Relaxed surfaces of Ti5Ta (P-62m)

Miller indices refer to the conventional cell with roughly a = 5.1 Å, c = 4.7 Å. A slab's termination, or an adsorbate's site, needn't be the most stable one. Unless it was free, the lattice is the bulk crystal's, which may come from another functional.

A (10-10) slab (2 Ta and 10 Ti atoms), relaxed in r2SCAN:
12
Lattice="4.7034 0 0 0 5.0754 0 0 0 22.2257" pbc="T T F"
Ti 2.352 3.062 7.43
Ti 0 0.095 7.66
Ta 0 2.606 8.878
Ti 2.352 0.883 8.994
Ti 2.352 3.406 10.256
Ti 0 0.098 10.463
Ti 0 2.636 11.762
Ti 2.352 0.868 11.97
Ti 2.352 3.421 13.232
Ta 0 0.069 13.347
Ti 0 2.633 14.565
Ti 2.352 0.524 14.796

A (10-10) slab with CO added as an adsorbate (1 C, 1 O, 4 Ta and 20 Ti atoms), relaxed in r2SCAN with the first 12 atoms held:
26
Lattice="4.7034 5.0754 0 -4.7034 5.0754 0 0 0 22.2257" pbc="T T F"
Ti -2.352 3.062 6.18
Ti 2.352 3.062 6.18
Ti 0 0.095 6.41
Ti 0 5.171 6.41
Ta 0 2.606 7.628
Ta 0 7.682 7.628
Ti -2.352 5.958 7.744
Ti 2.352 5.958 7.744
Ti -2.352 3.406 9.006
Ti 2.352 3.406 9.006
Ti 0 0.098 9.213
Ti 0 5.173 9.213
Ti -0.047 2.672 10.566
Ti -2.35 5.908 10.607
Ti 0.043 7.79 10.558
Ti 2.357 5.99 10.754
Ti 2.345 3.373 11.803
Ti -2.358 3.454 12.047
Ta 0.019 0.235 12.133
Ta -0.027 5.345 12.134
Ti -0.177 7.921 13.449
Ti -2.385 5.833 13.546
Ti 0.252 2.886 13.558
Ti 2.246 5.101 13.761
C 2.376 2.863 13.946
O 1.575 3.647 14.875

A (10-10) slab with CO added as an adsorbate (1 C, 1 O, 4 Ta and 20 Ti atoms), relaxed in r2SCAN with the first 12 atoms held:
26
Lattice="4.7034 5.0754 0 -4.7034 5.0754 0 0 0 22.2257" pbc="T T F"
Ti -2.352 3.062 6.18
Ti 2.352 3.062 6.18
Ti 0 0.095 6.41
Ti 0 5.171 6.41
Ta 0 2.606 7.628
Ta 0 7.682 7.628
Ti -2.352 5.958 7.744
Ti 2.352 5.958 7.744
Ti -2.352 3.406 9.006
Ti 2.352 3.406 9.006
Ti 0 0.098 9.213
Ti 0 5.173 9.213
Ti 0.011 2.727 10.554
Ti 2.291 5.912 10.611
Ti -2.316 5.936 10.658
Ti -0.004 7.736 10.669
Ta -0.019 0.265 11.912
Ti -2.309 3.343 12.097
Ti 2.32 3.367 12.107
Ta 0.002 5.207 12.12
Ti 0.029 2.763 13.549
Ti -2.587 5.664 13.647
Ti 2.49 5.715 13.563
Ti 0.096 8.536 13.782
C -0.04 0.656 14.073
O -3.93 4.88 14.939

A (10-10) slab (4 Ta and 20 Ti atoms), relaxed in r2SCAN with the first 12 atoms held:
24
Lattice="4.7034 5.0754 0 -4.7034 5.0754 0 0 0 22.2257" pbc="T T F"
Ti -2.352 3.062 6.18
Ti 2.352 3.062 6.18
Ti 0 0.095 6.41
Ti 0 5.171 6.41
Ta 0 2.606 7.628
Ta 0 7.682 7.628
Ti -2.352 5.958 7.744
Ti 2.352 5.958 7.744
Ti -2.352 3.406 9.006
Ti 2.352 3.406 9.006
Ti 0 0.098 9.213
Ti 0 5.173 9.213
Ti 0 2.633 10.513
Ti 0 7.709 10.513
Ti -2.352 5.943 10.719
Ti 2.351 5.943 10.728
Ti -2.35 3.424 11.978
Ti 2.353 3.417 11.984
Ta -0.001 0.07 12.1
Ta 0 5.142 12.1
Ti -0.006 2.625 13.316
Ti 0.009 7.699 13.313
Ti -2.351 5.592 13.547
Ti 2.352 5.585 13.551

A (11-21) slab (4 Ta and 20 Ti atoms), relaxed in r2SCAN with the first 12 atoms held:
24
Lattice="6.9196 0 0 1.3356 6.7895 0 0 0 21.9775" pbc="T T F"
Ti 5.058 0.366 9.683
Ta 3.197 2.629 9.683
Ti 1.336 4.892 9.683
Ti 0.982 0.808 10.045
Ti 6.028 3.074 10.061
Ti 4.179 5.321 10.061
Ti 3.197 0.732 11.917
Ti 1.336 2.995 11.917
Ta 6.394 5.259 11.917
Ti 6.041 1.161 12.294
Ti 4.179 3.437 12.279
Ti 2.305 5.703 12.294
Ti 5.038 2.198 7.552
Ti 3.129 4.519 7.552
Ta 8.185 6.732 7.688
Ti 2.765 0.378 7.935
Ti 0.904 2.64 7.935
Ti 5.968 4.908 7.957
Ta 1.414 1.163 13.956
Ti 6.483 3.421 14.038
Ti 4.608 5.701 14.038
Ti 4.197 1.559 14.427
Ti 2.34 3.817 14.427
Ti 7.444 6.122 14.379

A (11-21) slab (4 Ta and 20 Ti atoms), relaxed in r2SCAN with the first 12 atoms held:
24
Lattice="6.9196 0 0 1.3356 6.7895 0 0 0 21.9775" pbc="T T F"
Ti 5.038 2.198 6.302
Ti 3.129 4.519 6.302
Ta 8.185 6.732 6.438
Ti 2.765 0.378 6.685
Ti 0.904 2.64 6.685
Ti 5.968 4.908 6.707
Ti 5.058 0.366 8.433
Ta 3.197 2.629 8.433
Ti 1.336 4.892 8.433
Ti 0.982 0.808 8.795
Ti 6.028 3.074 8.811
Ti 4.179 5.321 8.811
Ti 3.159 0.684 10.706
Ti 1.281 2.968 10.706
Ta 6.309 5.189 10.786
Ti 5.977 1.13 11.085
Ti 4.099 3.371 11.131
Ti 2.262 5.647 11.085
Ta 1.372 1.128 12.734
Ti 6.423 3.353 12.857
Ti 4.53 5.655 12.857
Ti 4.15 1.499 13.218
Ti 2.272 3.783 13.218
Ti 7.4 6.086 13.173

A (11-21) slab (4 Ta and 20 Ti atoms), relaxed in r2SCAN with the first 12 atoms held:
24
Lattice="6.9196 0 0 1.3356 6.7895 0 0 0 21.9775" pbc="T T F"
Ti 4.197 1.559 6.301
Ti 2.34 3.817 6.301
Ti 7.444 6.122 6.349
Ti 6.483 3.421 6.69
Ti 4.608 5.701 6.69
Ta 1.414 1.163 6.771
Ti 6.041 1.161 8.433
Ti 4.179 3.437 8.449
Ti 2.305 5.703 8.433
Ti 3.197 0.732 8.811
Ti 1.336 2.995 8.811
Ta 6.394 5.259 8.811
Ti 1.059 0.871 10.714
Ti 6.092 3.091 10.745
Ti 4.209 5.381 10.745
Ti 5.097 0.403 11.07
Ti 1.379 4.924 11.07
Ta 3.295 2.71 11.152
Ti 2.835 0.434 12.844
Ti 0.973 2.698 12.844
Ti 6.015 4.947 12.806
Ta 8.24 6.777 13.042
Ti 5.108 2.225 13.245
Ti 3.169 4.583 13.245

A (11-21) slab with CO added as an adsorbate (1 C, 1 O, 4 Ta and 20 Ti atoms), relaxed in r2SCAN with the first 12 atoms held:
26
Lattice="6.9196 0 0 1.3356 6.7895 0 0 0 21.9775" pbc="T T F"
Ti 4.197 1.559 6.301
Ti 2.34 3.817 6.301
Ti 7.444 6.122 6.349
Ti 6.483 3.421 6.69
Ti 4.608 5.701 6.69
Ta 1.414 1.163 6.771
Ti 6.041 1.161 8.433
Ti 4.179 3.437 8.449
Ti 2.305 5.703 8.433
Ti 3.197 0.732 8.811
Ti 1.336 2.995 8.811
Ta 6.394 5.259 8.811
Ti 1.036 0.853 10.665
Ti 6.069 3.066 10.758
Ti 4.18 5.362 10.756
Ti 5.095 0.392 11.046
Ti 1.371 4.919 11.046
Ta 3.291 2.703 11.202
Ti 6.045 4.971 12.729
Ti 2.799 0.427 12.874
Ti 0.961 2.664 12.876
Ta 8.232 6.768 12.997
Ti 5.073 2.151 13.382
Ti 3.093 4.56 13.382
C 2.958 2.431 13.511
O 3.834 3.151 14.494

A (11-21) slab with CO added as an adsorbate (1 C, 1 O, 4 Ta and 20 Ti atoms), relaxed in r2SCAN with the first 12 atoms held:
26
Lattice="6.9196 0 0 1.3356 6.7895 0 0 0 21.9775" pbc="T T F"
Ti 5.038 2.198 6.302
Ti 3.129 4.519 6.302
Ta 8.185 6.732 6.438
Ti 2.765 0.378 6.685
Ti 0.904 2.64 6.685
Ti 5.968 4.908 6.707
Ti 5.058 0.366 8.433
Ta 3.197 2.629 8.433
Ti 1.336 4.892 8.433
Ti 0.982 0.808 8.795
Ti 6.028 3.074 8.811
Ti 4.179 5.321 8.811
Ti 3.153 0.688 10.673
Ti 1.335 3.002 10.697
Ta 6.349 5.256 10.737
Ti 5.98 1.167 11.043
Ti 4.121 3.381 11.07
Ti 2.251 5.63 11.208
Ti 6.374 3.354 12.729
Ta 1.381 1.148 12.759
Ti 4.558 5.648 12.867
Ti 4.146 1.527 13.138
Ti 7.373 6.175 13.313
Ti 2.381 3.811 13.353
C 2.566 5.934 13.523
O 1.687 5.232 14.487

A (10-10) slab with H added as an adsorbate (1 H, 4 Ta and 20 Ti atoms), relaxed in r2SCAN with the first 12 atoms held:
25
Lattice="4.7034 5.0754 0 -4.7034 5.0754 0 0 0 22.2257" pbc="T T F"
Ti -2.352 3.062 6.18
Ti 2.352 3.062 6.18
Ti 0 0.095 6.41
Ti 0 5.171 6.41
Ta 0 2.606 7.628
Ta 0 7.682 7.628
Ti -2.352 5.958 7.744
Ti 2.352 5.958 7.744
Ti -2.352 3.406 9.006
Ti 2.352 3.406 9.006
Ti 0 0.098 9.213
Ti 0 5.173 9.213
Ti 0.019 2.636 10.511
Ti -0.002 7.715 10.515
Ti -2.35 5.953 10.673
Ti 2.338 5.903 10.81
Ti -2.337 3.47 11.894
Ta 0.001 5.114 12.133
Ta 4.674 5.091 12.076
Ti 2.342 3.226 12.213
Ti -0.141 2.568 13.336
Ti 0.24 7.632 13.268
Ti -2.429 5.59 13.553
Ti 2.359 5.599 13.569
H 1.765 2.403 13.889

A (10-10) slab with H added as an adsorbate (1 H, 4 Ta and 20 Ti atoms), relaxed in r2SCAN with the first 12 atoms held:
25
Lattice="4.7034 5.0754 0 -4.7034 5.0754 0 0 0 22.2257" pbc="T T F"
Ti -2.352 3.062 6.18
Ti 2.352 3.062 6.18
Ti 0 0.095 6.41
Ti 0 5.171 6.41
Ta 0 2.606 7.628
Ta 0 7.682 7.628
Ti -2.352 5.958 7.744
Ti 2.352 5.958 7.744
Ti -2.352 3.406 9.006
Ti 2.352 3.406 9.006
Ti 0 0.098 9.213
Ti 0 5.173 9.213
Ti 0.02 7.763 10.508
Ti 0.023 2.603 10.569
Ti -2.37 5.945 10.744
Ti 2.332 5.948 10.671
Ti 2.408 3.486 11.938
Ti -2.375 3.419 12.012
Ta -0.006 5.093 12.032
Ta 0.004 0.189 12.266
Ti -0.019 7.707 13.286
Ti 0.233 2.691 13.379
Ti -2.253 5.648 13.538
Ti 2.222 5.658 13.528
H -0.605 0.979 13.922

A (10-10) slab with H added as an adsorbate (1 H, 4 Ta and 20 Ti atoms), relaxed in r2SCAN with the first 12 atoms held:
25
Lattice="4.7034 5.0754 0 -4.7034 5.0754 0 0 0 22.2257" pbc="T T F"
Ti -2.352 3.062 6.18
Ti 2.352 3.062 6.18
Ti 0 0.095 6.41
Ti 0 5.171 6.41
Ta 0 2.606 7.628
Ta 0 7.682 7.628
Ti -2.352 5.958 7.744
Ti 2.352 5.958 7.744
Ti -2.352 3.406 9.006
Ti 2.352 3.406 9.006
Ti 0 0.098 9.213
Ti 0 5.173 9.213
Ti 0 2.631 10.526
Ti 0 7.719 10.5
Ti -2.367 5.938 10.747
Ti 2.367 5.938 10.747
Ti -2.365 3.419 11.985
Ti 2.365 3.419 11.985
Ta 0 5.177 12.082
Ta 0 0.106 12.188
Ti 0 2.684 13.325
Ti 0 7.649 13.291
Ti -2.306 5.552 13.594
Ti 2.306 5.552 13.594
H 0 0.806 13.983

A (10-10) slab with S added as an adsorbate (1 S, 4 Ta and 20 Ti atoms), relaxed in r2SCAN with the first 12 atoms held:
25
Lattice="4.7034 5.0754 0 -4.7034 5.0754 0 0 0 22.2257" pbc="T T F"
Ti -2.352 3.062 6.18
Ti 2.352 3.062 6.18
Ti 0 0.095 6.41
Ti 0 5.171 6.41
Ta 0 2.606 7.628
Ta 0 7.682 7.628
Ti -2.352 5.958 7.744
Ti 2.352 5.958 7.744
Ti -2.352 3.406 9.006
Ti 2.352 3.406 9.006
Ti 0 0.098 9.213
Ti 0 5.173 9.213
Ti -0.02 2.689 10.536
Ti 0.011 7.765 10.536
Ti -2.354 5.9 10.63
Ti 2.35 5.915 10.721
Ti 2.343 3.327 11.894
Ti -2.358 3.387 11.989
Ta 0.015 0.283 12.142
Ta -0.021 5.357 12.141
Ti 0.015 2.814 13.444
Ti -0.027 7.888 13.443
Ti 2.347 5.393 13.63
Ti -2.355 5.592 13.63
S 2.347 2.916 14.416

A (10-10) slab with S added as an adsorbate (1 S, 4 Ta and 20 Ti atoms), relaxed in r2SCAN with the first 12 atoms held:
25
Lattice="4.7034 5.0754 0 -4.7034 5.0754 0 0 0 22.2257" pbc="T T F"
Ti -2.352 3.062 6.18
Ti 2.352 3.062 6.18
Ti 0 0.095 6.41
Ti 0 5.171 6.41
Ta 0 2.606 7.628
Ta 0 7.682 7.628
Ti -2.352 5.958 7.744
Ti 2.352 5.958 7.744
Ti -2.352 3.406 9.006
Ti 2.352 3.406 9.006
Ti 0 0.098 9.213
Ti 0 5.173 9.213
Ti -0.001 2.686 10.532
Ti 0 7.765 10.544
Ti -2.327 5.914 10.661
Ti 2.328 5.913 10.663
Ta 0.002 0.271 12.042
Ti -2.332 3.373 11.991
Ti 2.332 3.371 11.992
Ta -0.001 5.319 12.149
Ti -0.001 2.768 13.47
Ti 0.001 8.018 13.484
Ti -2.363 5.548 13.637
Ti 2.363 5.549 13.635
S 0 0.424 14.573

A (11-21) slab with H added as an adsorbate (1 H, 4 Ta and 20 Ti atoms), relaxed in r2SCAN with the first 12 atoms held:
25
Lattice="6.9196 0 0 1.3356 6.7895 0 0 0 21.9775" pbc="T T F"
Ti 4.197 1.559 6.301
Ti 2.34 3.817 6.301
Ti 7.444 6.122 6.349
Ti 6.483 3.421 6.69
Ti 4.608 5.701 6.69
Ta 1.414 1.163 6.771
Ti 6.041 1.161 8.433
Ti 4.179 3.437 8.449
Ti 2.305 5.703 8.433
Ti 3.197 0.732 8.811
Ti 1.336 2.995 8.811
Ta 6.394 5.259 8.811
Ti 1.037 0.853 10.701
Ti 6.096 3.084 10.748
Ti 4.203 5.386 10.748
Ti 5.105 0.4 11.081
Ta 3.281 2.699 11.138
Ti 1.378 4.931 11.081
Ti 2.805 0.448 12.818
Ti 0.981 2.665 12.818
Ti 5.991 4.927 12.819
Ta 8.226 6.766 13.065
Ti 5.072 2.241 13.251
Ti 3.178 4.544 13.251
H 4.836 3.978 14.181
